Relaxed structures from a DFT study of F on O's site in a stack of amorphous SiO2 between Ru(0001) electrodes with 1.1 more O per nm²

They can include metastable forms and reference structures, such as a clean host or a free molecule. Learned potentials proposed many of the starting structures, and made any amorphous part.

A periodic cell (FO73Ru75Si36, net moment 1.5 μB), relaxed in HSE06:
185
Lattice="9.7515 0 0 0.3751 9.7442 0 0.5397 -0.2174 29.5115" pbc="T T T"
Ru 2.271 1.182 0.024
Ru 4.92 1.854 0.008
Ru 0.39 3.174 0.033
Ru 8.33 5.028 0.032
Ru 3.743 6.326 0.04
Ru 9.456 0.49 0.068
Ru 7.559 2.51 0.066
Ru 3.079 3.819 0.058
Ru 5.697 4.441 0.064
Ru 1.254 5.734 0.067
Ru 6.471 7.013 0.072
Ru 9.063 7.69 0.071
Ru 1.956 8.354 0.127
Ru 4.579 8.916 0.062
Ru 7.201 9.6 0.083
Ru 6.435 1.408 2.05
Ru 1.933 2.705 2.044
Ru 1.179 0.119 2.107
Ru 3.811 0.744 2.057
Ru 9.071 2.039 2.085
Ru 4.564 3.346 2.057
Ru 7.178 4.001 2.078
Ru 9.811 4.643 2.079
Ru 2.692 5.29 2.104
Ru 5.316 5.943 2.07
Ru 7.937 6.591 2.081
Ru 0.775 7.222 2.123
Ru 3.466 7.884 2.117
Ru 6.075 8.541 2.096
Ru 8.705 9.189 2.09
Ru 9.442 0.549 4.203
Ru 2.339 1.202 4.195
Ru 4.955 1.835 4.19
Ru 7.571 2.479 4.211
Ru 0.45 3.133 4.211
Ru 3.072 3.778 4.207
Ru 5.696 4.434 4.209
Ru 8.328 5.081 4.213
Ru 1.194 5.724 4.209
Ru 3.836 6.373 4.208
Ru 6.448 7.026 4.216
Ru 9.085 7.672 4.223
Ru 1.941 8.32 4.201
Ru 4.583 8.99 4.199
Ru 7.195 9.642 4.209
Ru 1.201 0.099 6.298
Ru 3.827 0.746 6.307
Ru 9.075 2.055 6.316
Ru 1.934 2.699 6.312
Ru 4.578 3.346 6.33
Ru 7.195 3.995 6.32
Ru 9.812 4.645 6.336
Ru 2.698 5.304 6.335
Ru 5.318 5.947 6.333
Ru 7.957 6.577 6.313
Ru 0.839 7.253 6.318
Ru 3.446 7.907 6.307
Ru 6.054 8.551 6.305
Ru 8.713 9.205 6.308
Ru 6.44 1.412 6.351
Ru 9.479 0.545 8.339
Ru 2.336 1.199 8.346
Ru 3.055 3.794 8.347
Ru 6.513 7.082 8.346
Ru 9.03 7.717 8.328
Ru 7.218 9.642 8.339
Ru 4.947 1.855 8.354
Ru 7.57 2.469 8.364
Ru 0.492 3.135 8.354
Ru 5.656 4.413 8.364
Ru 8.309 5.05 8.394
Ru 1.257 5.721 8.351
Ru 3.803 6.362 8.354
Ru 1.967 8.349 8.359
Ru 4.532 8.978 8.356
O 7.812 7.796 10.042
O 8.141 5.131 10.411
Si 8.116 6.573 11.062
O 9.559 6.846 11.848
O 6.926 6.692 12.205
O 5.533 8.978 12.59
O 2.699 0.615 12.835
O 4.371 6.581 13.008
Si 5.799 7.423 13.024
Si 0.703 6.871 13.141
O 1.865 5.667 13.196
Si 4.208 0.251 13.406
O 1.55 8.225 13.362
Si 3.378 5.554 13.667
O 4.95 1.613 13.899
Si 2.389 9.41 14.005
O 4.069 4.187 14.076
O 9.483 6.785 14.435
O 6.234 7.418 14.574
O 3.892 9.05 14.601
O 0.389 2.746 14.718
O 7.966 4.484 14.76
Si 4.382 2.78 14.881
O 1.194 0.388 15.197
O 2.956 2.314 15.419
Si 8.717 5.821 15.44
F 2.987 6.192 15.384
Si 9.025 3.535 15.565
Si 1.434 1.922 15.658
O 5.376 3.006 16.131
O 9.779 4.867 16.225
Si 6.326 7.299 16.153
O 7.747 6.605 16.449
O 8.486 2.544 16.747
O 5.1 6.364 16.732
O 6.265 8.741 16.834
Si 3.529 6.589 16.932
O 1.173 2.316 17.214
O 3.151 8.117 17.194
Si 5.63 2.726 17.724
O 6.314 1.28 17.99
Si 9.532 2.594 18.034
O 2.716 5.678 17.966
Si 6.217 9.515 18.249
O 6.583 3.831 18.378
O 4.192 2.811 18.451
O 9.186 4.022 18.731
Si 3.408 8.684 18.718
O 4.317 -0.123 18.761
O 2.134 9.525 19.124
O 9.585 1.511 19.232
Si 7.722 4.447 19.334
O 7.379 6.022 19.345
O 7.046 8.682 19.328
Si 2.81 5.984 19.613
O 3.723 7.344 19.601
Si 3.634 3.048 19.949
Si 1.178 1.003 20.013
O 2.242 2.231 20.108
O 3.409 4.634 20.2
Si 7.538 7.403 20.175
O 9.108 7.611 20.386
O 1.544 6.379 20.488
O 7.73 3.839 20.825
O 4.774 2.667 21.024
O 0.825 0.366 21.424
Si 10.057 6.832 21.428
O 6.78 7.25 21.589
O 9.41 5.482 22.02
Si 8.499 4.154 22.215
O 3.589 1.035 22.515
Si 4.65 2.252 22.585
O 10.279 7.883 22.626
O 9.402 2.907 22.716
Si 1.276 9.315 22.832
Si 6.677 7.884 23.085
O 7.735 9.136 23.133
O 5.984 1.623 23.218
O 5.2 8.5 23.241
O 7.354 4.398 23.302
O 2.694 8.737 23.307
O 4.142 3.505 23.467
Si 4.037 9.547 23.569
O 0.521 0.707 23.92
Si 6.926 0.637 24.097
Si 9.502 2.12 24.152
O 6.915 6.76 24.215
O 8.054 1.624 24.652
Si 7.065 5.205 24.671
O 3.773 0.534 24.993
Si 4.202 4.122 24.976
O 3.283 5.418 25.133
O 6.255 -0.163 25.307
O 10.101 3.131 25.254
O 5.721 4.571 25.298
O 8.258 4.993 25.713
O 3.635 2.975 25.993
O 0.955 5.586 26.191
Si 3.812 1.422 26.344
Si 9.65 4.359 26.277
O 2.729 7.684 26.335
Si 2.489 6.063 26.412
Si 5.959 -0.196 26.901
O 5.268 1.308 27.112
O 2.719 0.607 27.245
O 5.042 8.573 27.283
Si 3.322 8.652 27.539
O 7.698 9.209 27.6
O 9.486 3.773 27.767
O 3.043 5.469 27.819

A periodic cell (FO73Ru75Si36, net moment 1.9 μB), relaxed in HSE06:
185
Lattice="9.7515 0 0 0.3751 9.7442 0 0.5397 -0.2174 29.5115" pbc="T T T"
Ru 2.27 1.185 0.015
Ru 0.381 3.188 0.028
Ru 3.066 3.844 0.045
Ru 8.322 5.042 0.033
Ru 3.736 6.343 0.04
Ru 9.45 0.499 0.062
Ru 7.562 2.534 0.054
Ru 5.691 4.448 0.058
Ru 1.254 5.742 0.071
Ru 6.468 7.032 0.069
Ru 9.058 7.707 0.069
Ru 1.952 8.368 0.126
Ru 4.569 8.927 0.065
Ru 7.196 9.608 0.089
Ru 6.431 1.426 2.041
Ru 1.931 2.716 2.029
Ru 4.562 3.356 2.049
Ru 1.178 0.134 2.103
Ru 3.809 0.762 2.051
Ru 9.072 2.056 2.079
Ru 7.172 4.017 2.074
Ru 9.807 4.657 2.078
Ru 2.69 5.303 2.103
Ru 5.318 5.956 2.06
Ru 7.935 6.609 2.08
Ru 0.774 7.236 2.119
Ru 3.461 7.898 2.115
Ru 6.074 8.555 2.093
Ru 8.702 9.208 2.088
Ru 9.444 0.57 4.197
Ru 2.339 1.217 4.188
Ru 4.953 1.849 4.181
Ru 7.571 2.491 4.203
Ru 0.45 3.147 4.205
Ru 3.071 3.789 4.194
Ru 5.689 4.45 4.201
Ru 8.326 5.096 4.204
Ru 1.194 5.739 4.205
Ru 3.837 6.389 4.2
Ru 6.445 7.039 4.211
Ru 9.085 7.687 4.212
Ru 1.942 8.337 4.196
Ru 4.583 9.006 4.191
Ru 7.192 9.657 4.204
Ru 1.198 0.115 6.296
Ru 3.827 0.758 6.308
Ru 6.439 1.425 6.345
Ru 9.079 2.071 6.313
Ru 1.939 2.72 6.311
Ru 4.579 3.365 6.32
Ru 7.188 4.012 6.319
Ru 9.814 4.659 6.331
Ru 2.7 5.312 6.339
Ru 5.316 5.958 6.324
Ru 7.956 6.592 6.302
Ru 0.842 7.266 6.303
Ru 3.45 7.924 6.317
Ru 6.056 8.564 6.301
Ru 8.714 9.223 6.297
Ru 9.472 0.564 8.331
Ru 2.321 1.204 8.338
Ru 4.952 1.863 8.346
Ru 3.046 3.818 8.346
Ru 1.259 5.723 8.349
Ru 3.774 6.396 8.348
Ru 6.529 7.1 8.34
Ru 9.03 7.738 8.303
Ru 1.989 8.36 8.346
Ru 7.229 9.65 8.337
Ru 7.563 2.482 8.354
Ru 0.496 3.152 8.351
Ru 5.674 4.415 8.363
Ru 8.307 5.076 8.379
Ru 4.535 8.997 8.351
O 7.829 7.82 9.989
O 8.166 5.201 10.344
Si 8.158 6.628 11.078
O 9.614 6.882 11.782
O 6.961 6.731 12.165
O 4.345 6.487 12.613
O 5.485 8.927 12.554
O 2.664 0.518 12.847
Si 3.43 5.146 12.777
Si 5.692 7.337 12.923
O 1.876 5.608 13.059
Si 0.734 6.775 13.136
Si 4.185 0.191 13.421
O 1.485 8.17 13.437
O 4.935 1.563 13.86
O 4.135 4.171 13.913
Si 2.379 9.326 14.055
O 9.384 6.607 14.315
O 6.006 7.237 14.489
O 3.895 8.995 14.624
O 10.121 2.682 14.7
O 7.903 4.309 14.687
Si 4.383 2.813 14.776
O 1.225 0.357 15.24
O 2.954 2.346 15.327
Si 8.588 5.695 15.352
Si 8.98 3.431 15.546
Si 1.462 1.911 15.632
F 2.52 6.259 15.631
O 5.352 3.005 16.07
Si 6.108 7.142 16.073
O 9.638 4.797 16.216
O 7.555 6.458 16.312
O 4.879 6.263 16.693
O 8.508 2.43 16.752
O 6.138 8.594 16.765
Si 3.303 6.552 16.956
O 1.22 2.313 17.193
O 3.133 8.103 17.353
Si 5.621 2.666 17.643
O 6.272 1.189 17.824
Si 9.576 2.536 18.012
O 2.612 5.693 18.143
Si 6.23 9.417 18.146
O 4.212 2.757 18.442
O 6.603 3.719 18.365
O 9.207 3.949 18.728
Si 3.479 8.62 18.849
O 4.791 9.526 18.867
O 9.652 1.458 19.218
O 7.199 8.626 19.161
Si 7.738 4.376 19.294
O 7.405 5.956 19.3
O 2.24 9.485 19.319
Si 2.853 5.954 19.744
O 3.768 7.304 19.774
Si 3.681 3.022 19.939
Si 1.22 1.004 20.063
Si 7.605 7.363 20.069
O 2.271 2.243 20.151
O 3.513 4.597 20.265
O 9.174 7.508 20.362
O 1.627 6.284 20.72
O 7.752 3.821 20.819
O 4.82 2.591 21.018
O 0.782 0.441 21.495
Si 10.069 6.796 21.494
O 6.803 7.299 21.483
O 9.36 5.489 22.13
Si 8.483 4.133 22.219
O 3.554 1.05 22.559
Si 4.646 2.241 22.575
O 10.229 7.909 22.659
O 9.39 2.895 22.751
Si 1.252 9.325 22.852
Si 6.678 7.881 22.986
O 7.723 9.139 23.111
O 5.201 8.495 23.196
O 5.943 1.607 23.281
O 7.313 4.326 23.305
O 2.675 8.726 23.313
O 4.144 3.516 23.444
Si 4.028 9.523 23.55
O 0.522 0.693 23.99
Si 6.917 0.612 24.098
O 6.911 6.745 24.118
Si 9.484 2.1 24.172
Si 7.043 5.207 24.623
O 8.037 1.596 24.677
Si 4.197 4.113 24.948
O 3.783 0.45 25.017
O 3.232 5.375 25.148
O 10.063 3.117 25.296
O 5.693 4.618 25.296
O 6.647 9.532 25.318
O 8.226 5.015 25.699
O 3.663 2.943 25.97
Si 3.825 1.393 26.318
Si 9.594 4.353 26.278
O 0.924 5.566 26.265
Si 2.467 6.029 26.424
O 2.716 7.65 26.359
Si 6.335 9.516 26.892
O 5.273 1.276 27.125
O 2.73 0.601 27.258
O 5.038 8.55 27.311
Si 3.319 8.645 27.525
O 7.68 9.158 27.629
O 9.405 3.769 27.785
O 3.043 5.446 27.841
Ru 5.451 1.645 29.508

A periodic cell (O74Ru75Si36, net moment 1.5 μB), relaxed in HSE06:
185
Lattice="9.7515 0 0 0.3751 9.7442 0 0.5397 -0.2174 29.5115" pbc="T T T"
Ru 2.267 1.167 0.011
Ru 7.558 2.509 0.048
Ru 0.378 3.166 0.018
Ru 3.07 3.818 0.039
Ru 5.69 4.43 0.049
Ru 8.324 5.018 0.018
Ru 3.734 6.319 0.032
Ru 9.448 0.478 0.055
Ru 1.248 5.725 0.058
Ru 6.466 7.008 0.06
Ru 9.057 7.682 0.061
Ru 1.951 8.346 0.119
Ru 4.569 8.904 0.056
Ru 7.194 9.589 0.079
Ru 3.807 0.736 2.043
Ru 6.429 1.403 2.034
Ru 1.928 2.697 2.027
Ru 4.559 3.336 2.04
Ru 1.174 0.111 2.096
Ru 9.067 2.031 2.071
Ru 7.171 3.994 2.065
Ru 9.804 4.635 2.066
Ru 2.685 5.28 2.092
Ru 5.314 5.934 2.055
Ru 7.931 6.583 2.072
Ru 0.769 7.214 2.113
Ru 3.458 7.876 2.107
Ru 6.07 8.533 2.086
Ru 8.698 9.183 2.08
Ru 9.436 0.543 4.19
Ru 2.334 1.194 4.181
Ru 4.949 1.828 4.173
Ru 7.567 2.47 4.196
Ru 0.445 3.124 4.197
Ru 3.068 3.769 4.188
Ru 5.688 4.427 4.194
Ru 8.322 5.073 4.199
Ru 1.189 5.718 4.197
Ru 3.833 6.364 4.193
Ru 6.441 7.018 4.203
Ru 9.08 7.664 4.209
Ru 1.936 8.313 4.19
Ru 4.578 8.984 4.185
Ru 7.189 9.634 4.198
Ru 1.193 0.09 6.293
Ru 3.824 0.736 6.297
Ru 6.433 1.402 6.341
Ru 9.071 2.047 6.302
Ru 1.931 2.695 6.298
Ru 4.57 3.339 6.318
Ru 7.189 3.986 6.308
Ru 9.806 4.635 6.324
Ru 2.694 5.291 6.327
Ru 5.31 5.938 6.32
Ru 7.952 6.568 6.299
Ru 0.834 7.244 6.304
Ru 3.442 7.899 6.303
Ru 6.048 8.543 6.295
Ru 8.708 9.197 6.297
Ru 9.473 0.536 8.328
Ru 2.321 1.183 8.329
Ru 4.943 1.847 8.339
Ru 7.563 2.459 8.35
Ru 0.491 3.132 8.343
Ru 3.049 3.792 8.332
Ru 1.247 5.703 8.341
Ru 3.79 6.355 8.336
Ru 6.515 7.078 8.331
Ru 9.023 7.711 8.312
Ru 1.968 8.346 8.342
Ru 4.527 8.976 8.345
Ru 7.216 9.625 8.333
Ru 5.652 4.4 8.353
Ru 8.299 5.048 8.381
O 7.794 7.789 9.992
O 8.098 5.172 10.343
Si 8.078 6.592 11.091
O 9.527 6.833 11.82
O 6.849 6.689 12.148
O 5.485 8.925 12.592
O 2.67 0.554 12.83
O 4.316 6.51 12.986
Si 5.703 7.356 13.042
O 1.837 5.636 13.112
Si 0.697 6.813 13.137
O 1.487 8.208 13.335
Si 4.178 0.211 13.426
Si 3.301 5.58 13.846
O 4.927 1.576 13.879
O 4.023 4.128 14.004
Si 2.358 9.353 14.015
O 9.419 6.732 14.384
O 6.209 7.336 14.564
O 3.865 9.014 14.613
O 0.381 2.71 14.711
O 7.949 4.43 14.736
Si 4.351 2.776 14.84
O 1.162 0.349 15.194
O 2.963 6.142 15.334
O 2.953 2.246 15.413
Si 8.683 5.78 15.424
Si 1.428 1.882 15.65
Si 9.013 3.498 15.554
O 5.356 2.985 16.098
O 9.744 4.833 16.218
Si 6.284 7.249 16.156
O 7.717 6.556 16.438
O 8.477 2.507 16.741
O 5.082 6.374 16.808
Si 3.456 6.532 16.807
O 6.291 8.729 16.776
O 1.167 2.28 17.208
O 3.111 8.07 17.193
Si 5.615 2.705 17.683
O 6.3 1.26 17.963
Si 9.527 2.561 18.02
O 2.709 5.663 17.969
Si 6.209 9.487 18.192
O 4.186 2.788 18.435
O 6.569 3.8 18.365
O 9.177 3.986 18.727
Si 3.404 8.633 18.684
O 4.694 9.573 18.727
O 2.153 9.51 19.124
O 9.589 1.491 19.235
Si 7.712 4.416 19.306
O 7.384 5.993 19.339
O 7.053 8.663 19.283
Si 2.815 5.967 19.579
O 3.696 7.342 19.645
Si 3.632 3.047 19.922
Si 1.196 0.987 19.988
O 2.247 2.224 20.113
Si 7.536 7.39 20.129
O 3.426 4.626 20.205
O 9.101 7.599 20.381
O 1.531 6.313 20.481
O 7.722 3.824 20.817
O 4.771 2.646 21.013
O 0.846 0.368 21.421
Si 10.062 6.808 21.399
O 6.77 7.251 21.556
O 9.388 5.484 22.042
Si 8.497 4.144 22.191
O 3.578 1.032 22.544
Si 4.647 2.241 22.56
O 10.294 7.864 22.604
O 9.408 2.903 22.714
Si 1.283 9.296 22.805
Si 6.682 7.865 23.045
O 7.737 9.119 23.13
O 5.971 1.609 23.224
O 7.357 4.357 23.304
O 5.212 8.49 23.259
O 2.692 8.722 23.331
O 4.147 3.491 23.466
Si 4.037 9.528 23.565
O 0.518 0.683 23.914
Si 6.929 0.624 24.075
Si 9.502 2.096 24.127
O 6.927 6.745 24.19
O 8.054 1.608 24.644
Si 7.07 5.193 24.645
O 3.779 0.487 25.018
Si 4.215 4.105 24.961
O 3.274 5.387 25.147
O 6.27 -0.163 25.313
O 10.092 3.097 25.264
O 5.721 4.579 25.3
O 8.248 4.979 25.72
O 3.661 2.959 26.002
O 0.949 5.544 26.238
Si 3.821 1.405 26.334
Si 9.63 4.322 26.265
Si 2.483 6.029 26.413
O 2.717 7.652 26.354
Si 6.337 9.528 26.886
O 5.267 1.281 27.144
O 2.728 0.597 27.262
O 5.042 8.552 27.297
Si 3.324 8.64 27.522
O 7.683 9.163 27.616
O 9.455 3.739 27.775
O 3.047 5.449 27.835
Ru 5.449 1.624 29.5
